Relaxed structures from a DFT study of CH3CHCHC adsorbed on Co/Si-terminated CoSi(100)

They can include metastable forms and reference structures, such as a clean host or a free molecule. Learned potentials proposed many of the starting structures, and made any amorphous part.

A slab (C4Co48H5Si48), relaxed in rev-vdW-DF2 with the first 48 atoms held:
105
Lattice="12.4992 0 0 -3.1248 9.3744 0 0 0 25" pbc="T T F"
Co 0 2.219 6
Co 6.25 2.219 6
Co 3.125 5.344 6
Co 9.374 5.344 6
Co 0 8.469 6
Co 6.25 8.469 6
Si 0.983 0 6.055
Si 7.232 0 6.055
Si 4.107 3.125 6.055
Si 10.357 3.125 6.055
Si 0.983 6.25 6.055
Si 7.232 6.25 6.055
Si 4.687 0.58 6.874
Si 10.937 0.58 6.874
Co 2.468 1.562 6.929
Co 8.718 1.562 6.929
Si 1.562 3.704 6.874
Si 7.812 3.704 6.874
Co -0.657 4.687 6.929
Co 5.593 4.687 6.929
Si -1.562 6.829 6.874
Si 4.687 6.829 6.874
Co 2.468 7.812 6.929
Co 8.718 7.812 6.929
Co 4.687 2.468 8.21
Co 10.937 2.468 8.21
Co 1.562 5.593 8.21
Co 7.812 5.593 8.21
Co -1.562 8.718 8.21
Co 4.687 8.718 8.21
Si 0.58 1.562 8.264
Si 6.829 1.562 8.264
Si 3.704 4.687 8.264
Si 9.954 4.687 8.264
Si 0.58 7.812 8.264
Si 6.829 7.812 8.264
Co 5.344 0 9.139
Co 11.594 0 9.139
Si 3.125 0.983 9.084
Si 9.374 0.983 9.084
Co 2.219 3.125 9.139
Co 8.469 3.125 9.139
Si 0 4.107 9.084
Si 6.25 4.107 9.084
Co -0.906 6.25 9.139
Co 5.344 6.25 9.139
Si 3.125 7.232 9.084
Si 9.374 7.232 9.084
Co 0.026 2.206 10.409
Co 6.256 2.219 10.424
Si 10.376 3.094 10.441
Co 3.137 5.34 10.43
Co 9.395 5.339 10.42
Co 0 8.458 10.429
Co 6.257 8.481 10.432
Si 7.227 0.011 10.513
Si 4.108 3.125 10.498
Si 0.985 6.253 10.493
Si 7.235 6.27 10.491
Si -2.143 9.365 10.495
Si 4.689 0.563 11.303
Si 10.928 0.573 11.3
Co 2.484 1.526 11.311
Co 8.704 1.586 11.345
Si 1.581 3.693 11.298
Si 7.799 3.697 11.304
Co -0.605 4.657 11.271
Co 5.611 4.674 11.308
Si -1.575 6.82 11.336
Si 4.689 6.834 11.304
Co 2.474 7.784 11.315
Co 8.722 7.807 11.333
Co 4.74 2.478 12.613
Co 10.991 2.485 12.566
Si 10.023 4.568 12.582
Co 1.593 5.612 12.624
Co 7.873 5.578 12.583
Co -1.532 8.733 12.634
Co 4.724 8.755 12.636
Si 0.614 1.562 12.833
Si 6.878 1.567 12.929
Si 3.733 4.682 12.852
Si 0.57 7.757 12.863
Si 6.856 7.832 12.887
Co 2.228 3.069 13.394
Co 5.34 6.21 13.41
Co 2.197 9.312 13.399
Co 11.521 0.07 13.452
Si 3.218 0.933 13.471
Si 9.421 1.002 13.506
Si 0.114 4.042 13.468
Si 6.287 4.079 13.467
Co -0.97 6.127 13.466
Si 3.217 7.195 13.468
Co 8.482 3.147 13.588
Si 9.378 7.455 13.625
C 9.487 5.669 14.071
C 8.886 4.777 15.071
H 10.42 3.301 15.338
C 9.363 3.53 15.509
H 7.987 5.166 15.57
H 8.891 1.754 16.658
C 8.72 2.839 16.684
H 7.633 3.01 16.705
H 9.144 3.218 17.63

A slab (C4Co48H5Si48), relaxed in rev-vdW-DF2 with the first 48 atoms held:
105
Lattice="12.4992 0 0 -3.1248 9.3744 0 0 0 25" pbc="T T F"
Co 0 2.219 6
Co 6.25 2.219 6
Co 3.125 5.344 6
Co 9.374 5.344 6
Co 0 8.469 6
Co 6.25 8.469 6
Si 0.983 0 6.055
Si 7.232 0 6.055
Si 4.107 3.125 6.055
Si 10.357 3.125 6.055
Si 0.983 6.25 6.055
Si 7.232 6.25 6.055
Si 4.687 0.58 6.874
Si 10.937 0.58 6.874
Co 2.468 1.562 6.929
Co 8.718 1.562 6.929
Si 1.562 3.704 6.874
Si 7.812 3.704 6.874
Co -0.657 4.687 6.929
Co 5.593 4.687 6.929
Si -1.562 6.829 6.874
Si 4.687 6.829 6.874
Co 2.468 7.812 6.929
Co 8.718 7.812 6.929
Co 4.687 2.468 8.21
Co 10.937 2.468 8.21
Co 1.562 5.593 8.21
Co 7.812 5.593 8.21
Co -1.562 8.718 8.21
Co 4.687 8.718 8.21
Si 0.58 1.562 8.264
Si 6.829 1.562 8.264
Si 3.704 4.687 8.264
Si 9.954 4.687 8.264
Si 0.58 7.812 8.264
Si 6.829 7.812 8.264
Co 5.344 0 9.139
Co 11.594 0 9.139
Si 3.125 0.983 9.084
Si 9.374 0.983 9.084
Co 2.219 3.125 9.139
Co 8.469 3.125 9.139
Si 0 4.107 9.084
Si 6.25 4.107 9.084
Co -0.906 6.25 9.139
Co 5.344 6.25 9.139
Si 3.125 7.232 9.084
Si 9.374 7.232 9.084
Co 0.008 2.218 10.423
Co 6.276 2.202 10.412
Si 4.13 3.086 10.44
Co 3.141 5.336 10.419
Co 9.384 5.34 10.428
Co 0.007 8.482 10.434
Co 6.249 8.462 10.428
Si 0.979 0.014 10.515
Si 10.357 3.122 10.497
Si 0.986 6.272 10.496
Si 7.234 6.255 10.491
Si 4.105 9.365 10.501
Si 4.678 0.565 11.311
Si 10.941 0.567 11.304
Co 8.738 1.527 11.314
Si 1.554 3.7 11.3
Si 7.829 3.691 11.299
Co -0.641 4.674 11.29
Co 5.646 4.656 11.267
Si -1.564 6.835 11.302
Si 4.672 6.824 11.324
Co 2.475 7.801 11.341
Co 8.722 7.786 11.312
Co 2.454 1.587 11.358
Co 4.738 2.475 12.573
Co 10.992 2.487 12.621
Si 3.769 4.557 12.562
Co 1.628 5.588 12.601
Co 7.837 5.612 12.62
Co 4.715 8.729 12.637
Co -1.522 8.751 12.636
Si 6.862 1.553 12.836
Si 9.974 4.683 12.844
Si 0.633 1.561 12.931
Si 0.604 7.832 12.898
Si 6.824 7.766 12.868
Co 8.47 3.07 13.398
Si 0.049 4.082 13.414
Co 5.27 6.145 13.439
Co -0.914 6.205 13.402
Co 8.45 9.318 13.399
Co 5.282 0.047 13.463
Si 9.469 0.933 13.471
Si 3.183 1.006 13.533
Si 6.35 4.044 13.46
Si 9.464 7.195 13.464
Co 2.225 3.152 13.583
Si 3.131 7.417 13.642
C 3.282 5.614 14.076
C 3.108 4.503 15.043
H 4.039 4.048 15.409
C 1.913 3.996 15.58
H 1.043 4.665 15.571
H 1.052 2.297 16.609
H 2.829 2.354 16.652
C 1.918 2.97 16.682
H 1.866 3.466 17.666

A slab (C4Co48H5Si48), relaxed in rev-vdW-DF2 with the first 48 atoms held:
105
Lattice="12.4992 0 0 -3.1248 9.3744 0 0 0 25" pbc="T T F"
Co 0 2.219 6
Co 6.25 2.219 6
Co 3.125 5.344 6
Co 9.374 5.344 6
Co 0 8.469 6
Co 6.25 8.469 6
Si 0.983 0 6.055
Si 7.232 0 6.055
Si 4.107 3.125 6.055
Si 10.357 3.125 6.055
Si 0.983 6.25 6.055
Si 7.232 6.25 6.055
Si 4.687 0.58 6.874
Si 10.937 0.58 6.874
Co 2.468 1.562 6.929
Co 8.718 1.562 6.929
Si 1.562 3.704 6.874
Si 7.812 3.704 6.874
Co -0.657 4.687 6.929
Co 5.593 4.687 6.929
Si -1.562 6.829 6.874
Si 4.687 6.829 6.874
Co 2.468 7.812 6.929
Co 8.718 7.812 6.929
Co 4.687 2.468 8.21
Co 10.937 2.468 8.21
Co 1.562 5.593 8.21
Co 7.812 5.593 8.21
Co -1.562 8.718 8.21
Co 4.687 8.718 8.21
Si 0.58 1.562 8.264
Si 6.829 1.562 8.264
Si 3.704 4.687 8.264
Si 9.954 4.687 8.264
Si 0.58 7.812 8.264
Si 6.829 7.812 8.264
Co 5.344 0 9.139
Co 11.594 0 9.139
Si 3.125 0.983 9.084
Si 9.374 0.983 9.084
Co 2.219 3.125 9.139
Co 8.469 3.125 9.139
Si 0 4.107 9.084
Si 6.25 4.107 9.084
Co -0.906 6.25 9.139
Co 5.344 6.25 9.139
Si 3.125 7.232 9.084
Si 9.374 7.232 9.084
Co 0.005 2.207 10.444
Co 6.262 2.221 10.425
Co 3.134 5.337 10.419
Co 9.384 5.332 10.43
Co 0.02 8.477 10.418
Co 6.253 8.467 10.421
Si 7.236 0.008 10.493
Si 4.108 3.134 10.489
Si 10.357 3.125 10.524
Si 7.228 6.245 10.492
Si 0.988 6.253 10.475
Si -2.128 9.355 10.455
Si 4.714 0.573 11.293
Si 10.921 0.566 11.304
Co 8.745 1.544 11.318
Co 2.494 1.556 11.325
Si 1.564 3.701 11.337
Si 7.814 3.697 11.31
Co -0.653 4.679 11.319
Co 5.6 4.66 11.312
Si -1.581 6.832 11.286
Si 4.685 6.812 11.302
Co 2.487 7.786 11.297
Co 8.722 7.794 11.288
Co 4.732 2.482 12.602
Co 1.618 5.635 12.591
Co 7.848 5.621 12.611
Co -1.514 8.742 12.591
Co 4.724 8.734 12.603
Si 0.594 1.42 12.657
Co 11.007 2.45 12.677
Si 0.625 7.82 12.828
Si 6.845 7.79 12.835
Si 6.867 1.559 12.857
Si 3.724 4.642 12.892
Si 9.976 4.709 12.886
Co 8.457 3.089 13.421
Co 5.324 6.193 13.405
Co -0.977 6.347 13.428
Co 2.24 9.318 13.39
Co 8.399 9.311 13.432
Si 3.262 0.894 13.457
Si 9.425 0.943 13.496
Co 2.273 2.982 13.528
Si 6.337 4.078 13.475
Si -0.008 4.399 13.517
Si 3.222 7.184 13.468
Si 9.417 7.235 13.477
C 0.318 2.696 14.1
C 1.217 2.418 15.198
H 1.342 1.39 15.563
C 2.116 3.43 15.615
H 1.777 4.471 15.57
H 4.119 3.77 16.333
H 3.549 2.096 16.532
C 3.239 3.151 16.568
H 2.941 3.392 17.603

A slab (C4Co48H5Si48), relaxed in rev-vdW-DF2 with the first 48 atoms held:
105
Lattice="12.4992 0 0 -3.1248 9.3744 0 0 0 25" pbc="T T F"
Co 0 2.219 6
Co 6.25 2.219 6
Co 3.125 5.344 6
Co 9.374 5.344 6
Co 0 8.469 6
Co 6.25 8.469 6
Si 0.983 0 6.055
Si 7.232 0 6.055
Si 4.107 3.125 6.055
Si 10.357 3.125 6.055
Si 0.983 6.25 6.055
Si 7.232 6.25 6.055
Si 4.687 0.58 6.874
Si 10.937 0.58 6.874
Co 2.468 1.562 6.929
Co 8.718 1.562 6.929
Si 1.562 3.704 6.874
Si 7.812 3.704 6.874
Co -0.657 4.687 6.929
Co 5.593 4.687 6.929
Si -1.562 6.829 6.874
Si 4.687 6.829 6.874
Co 2.468 7.812 6.929
Co 8.718 7.812 6.929
Co 4.687 2.468 8.21
Co 10.937 2.468 8.21
Co 1.562 5.593 8.21
Co 7.812 5.593 8.21
Co -1.562 8.718 8.21
Co 4.687 8.718 8.21
Si 0.58 1.562 8.264
Si 6.829 1.562 8.264
Si 3.704 4.687 8.264
Si 9.954 4.687 8.264
Si 0.58 7.812 8.264
Si 6.829 7.812 8.264
Co 5.344 0 9.139
Co 11.594 0 9.139
Si 3.125 0.983 9.084
Si 9.374 0.983 9.084
Co 2.219 3.125 9.139
Co 8.469 3.125 9.139
Si 0 4.107 9.084
Si 6.25 4.107 9.084
Co -0.906 6.25 9.139
Co 5.344 6.25 9.139
Si 3.125 7.232 9.084
Si 9.374 7.232 9.084
Co 0.013 2.213 10.425
Co 6.244 2.212 10.438
Co 3.137 5.337 10.426
Co 9.382 5.34 10.422
Co 0.015 8.474 10.427
Co 6.268 8.468 10.424
Si 0.985 0.006 10.495
Si 7.235 0.001 10.491
Si 4.104 3.113 10.511
Si 10.356 3.121 10.489
Si 0.986 6.254 10.472
Si 7.233 6.251 10.492
Si 4.695 0.585 11.309
Si 10.946 0.574 11.305
Co 8.74 1.537 11.306
Si 1.566 3.694 11.312
Si 7.812 3.694 11.302
Co 5.61 4.649 11.319
Co -0.65 4.664 11.286
Si -1.56 6.813 11.298
Si 4.704 6.829 11.291
Co 2.49 7.791 11.301
Co 8.737 7.793 11.311
Co 2.482 1.555 11.379
Co 10.99 2.504 12.614
Co 1.592 5.622 12.586
Co 7.853 5.618 12.606
Co -1.543 8.702 12.612
Co 4.75 8.737 12.606
Co 4.724 2.475 12.732
Si 6.887 1.55 12.834
Si 0.607 1.566 12.821
Si 9.976 4.682 12.837
Si 3.713 4.763 12.76
Si 0.638 7.732 12.835
Si 6.871 7.801 12.847
Co 8.466 3.078 13.403
Si 0.063 4.096 13.432
Co -0.924 6.19 13.419
Co 5.34 6.204 13.403
Co 2.254 9.307 13.384
Co 8.464 9.336 13.41
Si 3.177 0.662 13.462
Si 9.477 0.957 13.48
Co 2.241 3.184 13.542
Si 6.359 4.079 13.492
Si 3.23 7.203 13.48
Si 9.447 7.185 13.48
C 3.71 2.134 14.354
C 3.3 3.095 15.316
H 3.966 3.933 15.568
C 1.95 3.147 15.711
H 1.394 2.205 15.764
H 1.92 5.235 16.272
H 0.341 4.426 16.396
C 1.424 4.288 16.533
H 1.594 4.091 17.605

A slab (C4Co48H5Si48), relaxed in rev-vdW-DF2 with the first 48 atoms held:
105
Lattice="12.4992 0 0 -3.1248 9.3744 0 0 0 25" pbc="T T F"
Co 0 2.219 6
Co 6.25 2.219 6
Co 3.125 5.344 6
Co 9.374 5.344 6
Co 0 8.469 6
Co 6.25 8.469 6
Si 0.983 0 6.055
Si 7.232 0 6.055
Si 4.107 3.125 6.055
Si 10.357 3.125 6.055
Si 0.983 6.25 6.055
Si 7.232 6.25 6.055
Si 4.687 0.58 6.874
Si 10.937 0.58 6.874
Co 2.468 1.562 6.929
Co 8.718 1.562 6.929
Si 1.562 3.704 6.874
Si 7.812 3.704 6.874
Co -0.657 4.687 6.929
Co 5.593 4.687 6.929
Si -1.562 6.829 6.874
Si 4.687 6.829 6.874
Co 2.468 7.812 6.929
Co 8.718 7.812 6.929
Co 4.687 2.468 8.21
Co 10.937 2.468 8.21
Co 1.562 5.593 8.21
Co 7.812 5.593 8.21
Co -1.562 8.718 8.21
Co 4.687 8.718 8.21
Si 0.58 1.562 8.264
Si 6.829 1.562 8.264
Si 3.704 4.687 8.264
Si 9.954 4.687 8.264
Si 0.58 7.812 8.264
Si 6.829 7.812 8.264
Co 5.344 0 9.139
Co 11.594 0 9.139
Si 3.125 0.983 9.084
Si 9.374 0.983 9.084
Co 2.219 3.125 9.139
Co 8.469 3.125 9.139
Si 0 4.107 9.084
Si 6.25 4.107 9.084
Co -0.906 6.25 9.139
Co 5.344 6.25 9.139
Si 3.125 7.232 9.084
Si 9.374 7.232 9.084
Co 0.013 2.211 10.439
Co 6.26 2.218 10.428
Co 3.128 5.338 10.424
Co 9.386 5.345 10.432
Co 0.023 8.461 10.41
Co 6.255 8.464 10.422
Si 7.233 0.004 10.491
Si 4.106 3.128 10.49
Si 10.364 3.134 10.519
Si 0.985 6.25 10.483
Si 7.23 6.249 10.498
Si -2.128 9.354 10.45
Si 4.696 0.575 11.299
Si 10.935 0.566 11.305
Co 2.498 1.536 11.285
Co 8.743 1.549 11.298
Si 1.547 3.701 11.329
Si 7.815 3.702 11.303
Co -0.648 4.676 11.342
Co 5.601 4.661 11.309
Si -1.566 6.824 11.289
Si 4.687 6.817 11.3
Co 2.485 7.79 11.304
Co 8.716 7.808 11.324
Co 4.717 2.49 12.614
Co 1.618 5.647 12.609
Co 7.852 5.615 12.619
Co -1.509 8.736 12.574
Co 4.728 8.741 12.609
Si 0.626 1.435 12.68
Co 11.016 2.428 12.663
Si 6.855 1.564 12.841
Si 3.712 4.652 12.841
Si 0.617 7.832 12.831
Si 6.846 7.782 12.845
Si 9.993 4.696 12.897
Si 9.409 0.95 13.434
Co 2.196 3.048 13.427
Co 8.459 3.086 13.409
Co 5.32 6.191 13.403
Co -0.959 6.326 13.432
Co 2.223 9.333 13.399
Si 3.224 0.933 13.475
Si 6.341 4.071 13.467
Si 3.219 7.2 13.471
Si 9.442 7.207 13.477
Co 8.441 9.277 13.489
Si 0.059 4.383 13.6
C 0.181 2.637 14.119
H 11.21 0.469 15.121
C 0.204 1.975 15.423
C 12.139 0.776 15.701
H 0.837 2.436 16.195
H -2.749 8.386 16.681
C 9.252 9.337 16.932
H 8.309 9.079 17.44
H 0.522 0.504 17.64
